Relaxed surfaces of GdAuGa2 (Cmcm)

Miller indices refer to the conventional cell with roughly a = 4.6 Å, b = 10.4 Å, c = 6.7 Å. A slab's termination, or an adsorbate's site, needn't be the most stable one. Unless it was free, the lattice is the bulk crystal's, which may come from another functional.

A (010) slab (4 Au, 8 Ga and 4 Gd atoms, net moment 28.5 μB), relaxed in RPBE:
16
Lattice="4.5991 0 0 0 6.778 0 0 0 24.8677" pbc="T T F"
Au 0 5.083 8.031
Ga 2.3 3.694 8.25
Ga 2.3 6.473 8.25
Gd 0 1.694 8.821
Ga 2.3 0.352 10.94
Ga 2.3 3.037 10.94
Gd 0 5.083 10.957
Au 0 1.694 11.865
Au 2.3 5.083 13.002
Gd 2.3 1.694 13.91
Ga 0 3.741 13.927
Ga 0 6.426 13.927
Gd 2.3 5.083 16.047
Ga 0 0.305 16.618
Ga 0 3.084 16.618
Au 2.3 1.694 16.836

A (010) slab with O added as an adsorbate (8 Au, 16 Ga, 8 Gd and 1 O atoms, net moment 56.5 μB), relaxed in RPBE with the first 16 atoms held:
33
Lattice="4.5991 6.778 0 -4.5991 6.778 0 0 0 24.8677" pbc="T T F"
Au 0 5.083 6.781
Au 0 11.861 6.781
Ga -2.3 3.694 7
Ga 2.3 3.694 7
Ga -2.3 6.473 7
Ga 2.3 6.473 7
Gd 0 1.694 7.571
Gd 0 8.472 7.571
Gd 0 5.083 9.707
Ga -2.3 7.13 9.69
Ga 2.3 7.13 9.69
Ga -2.3 9.815 9.69
Ga 2.3 9.815 9.69
Gd 0 11.861 9.707
Au 0 1.694 10.615
Au 0 8.472 10.615
Au -2.309 5.086 11.833
Au 2.309 5.086 11.833
Ga 0 3.704 12.5
Ga 0 6.464 12.517
Gd -2.277 8.46 12.696
Gd 2.277 8.46 12.696
Ga 0 10.514 12.735
Ga 0 13.207 12.774
Ga 0 2.614 14.902
Gd -2.033 5.069 14.961
Gd 2.033 5.069 14.961
Ga 0 7.379 15.073
Ga 0 10.047 15.518
Ga 0 0.028 15.566
Au -2.296 8.475 15.615
Au 2.296 8.475 15.615
O 0 5.417 15.744

A (010) slab with O added as an adsorbate (8 Au, 16 Ga, 8 Gd and 1 O atoms, net moment 56.5 μB), relaxed in RPBE with the first 16 atoms held:
33
Lattice="4.5991 6.778 0 -4.5991 6.778 0 0 0 24.8677" pbc="T T F"
Au 0 5.083 6.781
Au 0 11.861 6.781
Ga -2.3 3.694 7
Ga 2.3 3.694 7
Ga -2.3 6.473 7
Ga 2.3 6.473 7
Gd 0 1.694 7.571
Gd 0 8.472 7.571
Gd 0 5.083 9.707
Ga -2.3 7.13 9.69
Ga 2.3 7.13 9.69
Ga -2.3 9.815 9.69
Ga 2.3 9.815 9.69
Gd 0 11.861 9.707
Au 0 1.694 10.615
Au 0 8.472 10.615
Au -2.306 5.083 11.82
Au 2.306 5.083 11.82
Ga 0 3.698 12.502
Ga 0 6.469 12.502
Gd -2.3 8.472 12.703
Gd 2.3 8.472 12.703
Ga 0 10.514 12.749
Ga 0 13.209 12.749
Gd -2.087 5.083 14.931
Gd 2.087 5.083 14.931
Ga 0 2.768 15.015
Ga 0 7.399 15.015
Ga 0 0.099 15.541
Ga 0 10.068 15.541
Au -2.3 8.472 15.622
Au 2.3 8.472 15.622
O 0 5.083 15.654

A (010) slab with O2H added as an adsorbate (8 Au, 16 Ga, 8 Gd, 1 H and 2 O atoms, net moment 57 μB), relaxed in RPBE with the first 16 atoms held:
35
Lattice="4.5991 6.778 0 -4.5991 6.778 0 0 0 24.8677" pbc="T T F"
Au 0 5.083 6.781
Au 0 11.861 6.781
Ga -2.3 3.694 7
Ga 2.3 3.694 7
Ga -2.3 6.473 7
Ga 2.3 6.473 7
Gd 0 1.694 7.571
Gd 0 8.472 7.571
Gd 0 5.083 9.707
Ga -2.3 7.13 9.69
Ga 2.3 7.13 9.69
Ga -2.3 9.815 9.69
Ga 2.3 9.815 9.69
Gd 0 11.861 9.707
Au 0 1.694 10.615
Au 0 8.472 10.615
Au -2.3 5.084 11.716
Au 2.3 5.082 11.939
Ga -0.02 3.742 12.642
Ga -0.02 6.424 12.637
Ga 0.02 10.52 12.636
Ga 0.019 13.201 12.638
Gd 2.301 8.435 12.693
Gd -2.301 8.508 12.692
Gd -2.305 5.078 14.792
Ga 0.023 0.34 15.237
Ga -0.025 3.06 15.248
Ga -0.022 7.098 15.242
Ga 0.033 9.811 15.23
Au -2.298 8.451 15.596
Au 2.304 8.469 15.601
Gd 2.324 5.061 15.747
O 2.937 4.604 17.755
O 1.662 5.347 18.039
H 1.095 4.631 18.388

A (010) slab (8 Au, 16 Ga and 8 Gd atoms, net moment 56.6 μB), relaxed in RPBE with the first 16 atoms held:
32
Lattice="4.5991 6.778 0 -4.5991 6.778 0 0 0 24.8677" pbc="T T F"
Au 0 5.083 6.781
Au 0 11.861 6.781
Ga -2.3 3.694 7
Ga 2.3 3.694 7
Ga -2.3 6.473 7
Ga 2.3 6.473 7
Gd 0 1.694 7.571
Gd 0 8.472 7.571
Gd 0 5.083 9.707
Ga -2.3 7.13 9.69
Ga 2.3 7.13 9.69
Ga -2.3 9.815 9.69
Ga 2.3 9.815 9.69
Gd 0 11.861 9.707
Au 0 1.694 10.615
Au 0 8.472 10.615
Au -2.3 5.083 11.745
Au 2.299 5.082 11.753
Ga -0.002 3.741 12.672
Ga -0.002 6.426 12.672
Gd -2.301 8.474 12.657
Gd 2.3 8.468 12.656
Ga 0.003 10.517 12.672
Ga 0.003 13.202 12.675
Gd -2.295 5.082 14.789
Gd 2.304 5.082 14.789
Ga 0.007 0.3 15.364
Ga 0.004 3.083 15.359
Ga 0.004 7.079 15.361
Ga 0.007 9.862 15.361
Au -2.294 8.471 15.579
Au 2.305 8.469 15.577

A (010) slab with H added as an adsorbate (8 Au, 16 Ga, 8 Gd and 1 H atoms, net moment 56.5 μB), relaxed in RPBE with the first 16 atoms held:
33
Lattice="4.5991 6.778 0 -4.5991 6.778 0 0 0 24.8677" pbc="T T F"
Au 0 5.083 6.781
Au 0 11.861 6.781
Ga -2.3 3.694 7
Ga 2.3 3.694 7
Ga -2.3 6.473 7
Ga 2.3 6.473 7
Gd 0 1.694 7.571
Gd 0 8.472 7.571
Gd 0 5.083 9.707
Ga -2.3 7.13 9.69
Ga 2.3 7.13 9.69
Ga -2.3 9.815 9.69
Ga 2.3 9.815 9.69
Gd 0 11.861 9.707
Au 0 1.694 10.615
Au 0 8.472 10.615
Au -2.298 5.083 11.757
Au 2.298 5.083 11.757
Ga 0.001 10.505 12.607
Ga 0.001 13.218 12.607
Ga 0 3.739 12.683
Ga 0 6.428 12.683
Gd -2.299 8.473 12.681
Gd 2.3 8.472 12.681
Gd -2.425 5.083 14.819
Gd 2.429 5.083 14.819
Ga 0.002 0.438 15.24
Ga 0.002 9.729 15.24
Ga 0.002 3.201 15.386
Ga 0.002 6.966 15.386
Au -2.297 8.473 15.597
Au 2.302 8.472 15.597
H 0.003 11.861 15.66

A (010) slab with H added as an adsorbate (8 Au, 16 Ga, 8 Gd and 1 H atoms, net moment 56.6 μB), relaxed in RPBE with the first 16 atoms held:
33
Lattice="4.5991 6.778 0 -4.5991 6.778 0 0 0 24.8677" pbc="T T F"
Au 0 5.083 6.781
Au 0 11.861 6.781
Ga -2.3 3.694 7
Ga 2.3 3.694 7
Ga -2.3 6.473 7
Ga 2.3 6.473 7
Gd 0 1.694 7.571
Gd 0 8.472 7.571
Gd 0 5.083 9.707
Ga -2.3 7.13 9.69
Ga 2.3 7.13 9.69
Ga -2.3 9.815 9.69
Ga 2.3 9.815 9.69
Gd 0 11.861 9.707
Au 0 1.694 10.615
Au 0 8.472 10.615
Au -2.298 5.081 11.767
Au 2.298 5.081 11.767
Ga 0 13.231 12.557
Ga 0 3.746 12.712
Ga 0 6.429 12.666
Gd -2.291 8.488 12.675
Gd 2.291 8.488 12.675
Ga 0 10.525 12.67
Gd -2.453 5.161 14.836
Gd 2.453 5.161 14.836
Ga 0 0.605 15.092
Ga 0 7.055 15.316
Ga 0 9.813 15.339
Ga 0 3.296 15.455
Au -2.295 8.555 15.584
Au 2.295 8.555 15.584
H 0 12.489 15.714

A (010) slab (4 Au, 8 Ga and 4 Gd atoms, net moment 29 μB), relaxed in r2SCAN:
16
Lattice="4.5148 0 0 0 6.6227 0 0 0 24.7338" pbc="T T F"
Au 0 4.967 8.047
Ga 2.257 3.624 8.299
Ga 2.257 6.31 8.299
Gd 0 1.656 8.791
Ga 2.257 0.351 10.908
Ga 2.257 2.96 10.908
Gd 0 4.967 10.902
Au 0 1.656 11.801
Au 2.257 4.967 12.932
Gd 2.257 1.656 13.832
Ga 0 3.663 13.825
Ga 0 6.271 13.825
Gd 2.257 4.967 15.943
Ga 0 0.313 16.435
Ga 0 2.999 16.435
Au 2.257 1.656 16.687

A (010) slab with Au2 beyond the crystal's formula (10 Au, 16 Ga and 8 Gd atoms, net moment 57.8 μB), relaxed in r2SCAN:
34
Lattice="4.5148 0 0 0 13.2453 0 0 0 26.7512" pbc="T T F"
Au 0 8.281 8.014
Au 2.257 4.823 9.047
Au 2.257 11.731 9.066
Ga 0 3.496 9.235
Ga 0 13.059 9.255
Ga 0 6.11 9.37
Ga 0 10.444 9.384
Gd 2.257 1.657 9.84
Gd 2.257 8.279 9.86
Ga 0 0.354 11.917
Ga 0 2.959 11.9
Gd 2.257 4.977 11.883
Ga 0 6.971 11.922
Ga 0 9.585 11.94
Gd 2.257 11.579 11.903
Au 2.257 1.659 12.844
Au 2.257 8.275 12.851
Au 0 4.97 13.9
Au 0 11.587 13.908
Gd 0 1.666 14.848
Ga 2.257 3.66 14.811
Ga 2.257 6.274 14.83
Ga 2.257 12.891 14.834
Gd 0 8.269 14.868
Ga 2.257 10.286 14.852
Gd 0 4.966 16.892
Gd 0 11.588 16.911
Ga 2.257 2.802 17.367
Ga 2.257 7.135 17.381
Ga 2.257 0.186 17.496
Ga 2.257 9.749 17.516
Au 0 1.514 17.685
Au 0 8.423 17.704
Au 2.257 4.964 18.737

A (010) slab with Au2Ga4 beyond the crystal's formula (10 Au, 20 Ga and 8 Gd atoms, net moment 60 μB), relaxed in r2SCAN:
38
Lattice="4.5148 0 0 0 13.2453 0 0 0 28.4431" pbc="T T F"
Ga 0 6.877 7.997
Ga 0 9.753 8.023
Au 2.257 8.311 8.624
Au 0 4.876 9.716
Au 0 11.683 9.818
Ga 2.257 3.562 10.044
Ga 2.257 12.989 10.126
Ga 2.257 6.204 10.257
Ga 2.257 10.369 10.343
Gd 0 1.655 10.569
Gd 0 8.296 10.844
Gd 0 4.962 12.614
Ga 2.257 2.948 12.695
Gd 0 11.61 12.743
Ga 2.257 0.353 12.761
Ga 2.257 6.982 12.824
Ga 2.257 9.599 12.902
Au 0 1.665 13.618
Au 0 8.283 13.803
Au 2.257 4.962 14.64
Au 2.257 11.581 14.825
Ga 0 3.646 15.541
Ga 0 6.263 15.619
Gd 2.257 1.635 15.701
Ga 0 10.297 15.748
Ga 0 12.892 15.682
Gd 2.257 8.283 15.829
Gd 2.257 4.949 17.6
Gd 2.257 11.59 17.874
Ga 0 2.876 18.1
Ga 0 7.041 18.186
Ga 0 0.256 18.317
Ga 0 9.683 18.4
Au 2.257 1.562 18.625
Au 2.257 8.369 18.727
Au 0 4.934 19.819
Ga 2.257 3.492 20.42
Ga 2.257 6.369 20.446

A (010) slab with Ga6Gd2 beyond the crystal's formula (6 Au, 18 Ga and 8 Gd atoms, net moment 57.8 μB), relaxed in r2SCAN:
32
Lattice="8.0152 0 0 2.9289 7.4609 0 0 0 24.7338" pbc="T T F"
Ga 9.576 6.528 7.904
Au 4.104 2.798 8.057
Ga 4.281 0.183 8.383
Ga 6.48 1.682 8.4
Ga 1.728 3.914 8.4
Ga 3.927 5.413 8.383
Gd 1.326 0.89 8.726
Gd 6.883 4.706 8.726
Gd 4.104 2.798 10.875
Gd 9.576 6.528 10.903
Ga 7.027 2.039 10.972
Ga 9.196 3.557 10.972
Ga 4.472 5.799 10.957
Ga 6.665 7.258 10.957
Au 1.388 0.945 11.762
Au 6.82 4.651 11.762
Au 5.355 0.92 12.972
Au 2.853 4.675 12.972
Ga 3.008 2.068 13.777
Gd 8.112 2.798 13.831
Ga 5.2 3.528 13.777
Ga 8.492 5.769 13.762
Ga 10.661 7.287 13.762
Gd 5.569 6.528 13.859
Gd 5.418 0.975 16.008
Gd 2.79 4.62 16.008
Ga 0.263 0.183 16.333
Ga 7.945 5.412 16.333
Ga 2.463 1.683 16.351
Ga 5.745 3.913 16.351
Au 5.569 6.528 16.677
Ga 8.112 2.798 16.83

A (010) slab with Au3Gd beyond the crystal's formula (10 Au, 14 Ga and 8 Gd atoms, net moment 58.6 μB), relaxed in r2SCAN:
32
Lattice="4.5148 0 0 0 13.2453 0 0 0 24.7338" pbc="T T F"
Au 0 4.613 7.838
Ga 2.257 3.458 8.052
Au 0 11.424 8.103
Ga 2.257 10.084 8.347
Ga 2.257 12.739 8.321
Gd 0 1.484 8.726
Au 2.257 6.067 8.745
Gd 0 8.137 8.845
Gd 0 4.895 10.74
Ga 2.257 2.875 10.753
Ga 2.257 0.286 10.897
Ga 2.257 9.571 10.987
Gd 0 11.525 10.97
Ga 2.257 6.992 11.125
Au 0 1.628 11.732
Au 0 8.329 11.884
Au 2.257 4.916 12.85
Au 2.257 11.617 13.002
Ga 0 6.253 13.609
Ga 0 3.674 13.747
Gd 2.257 1.72 13.763
Ga 0 12.96 13.836
Gd 2.257 8.351 13.994
Ga 0 10.37 13.981
Gd 2.257 5.109 15.889
Au 0 7.179 15.988
Gd 2.257 11.761 16.008
Ga 0 0.507 16.412
Ga 0 3.162 16.387
Au 2.257 1.821 16.631
Ga 0 9.788 16.681
Au 2.257 8.632 16.895

A (010) slab with Au3Gd beyond the crystal's formula (10 Au, 14 Ga and 8 Gd atoms, net moment 58.7 μB), relaxed in r2SCAN:
32
Lattice="8.0152 0 0 2.9289 7.4609 0 0 0 24.7338" pbc="T T F"
Au 3.815 2.682 7.991
Au 9.384 6.298 7.968
Ga 4.186 0.106 8.142
Ga 1.492 3.748 8.257
Ga 3.763 5.283 8.289
Gd 1.239 0.781 8.784
Au 6.298 1.553 8.752
Gd 6.658 4.588 8.805
Gd 9.485 6.481 10.838
Ga 6.571 7.207 10.83
Gd 4.038 2.734 10.879
Ga 9.157 3.508 10.893
Ga 4.428 5.742 10.917
Ga 7.033 2.065 11.119
Au 1.386 0.93 11.795
Au 6.833 4.671 11.835
Au 5.358 0.935 12.939
Au 2.84 4.655 12.899
Ga 10.655 7.261 13.615
Ga 5.245 3.584 13.817
Ga 8.531 5.818 13.841
Ga 3.102 2.119 13.904
Gd 8.202 2.845 13.896
Gd 5.634 6.592 13.854
Gd 5.505 1.084 15.95
Gd 3.014 4.738 15.929
Au 0.446 0.312 15.982
Ga 5.91 4.043 16.445
Ga 8.18 5.578 16.477
Ga 2.558 1.759 16.592
Au 5.857 6.644 16.742
Au 8.304 3.028 16.766
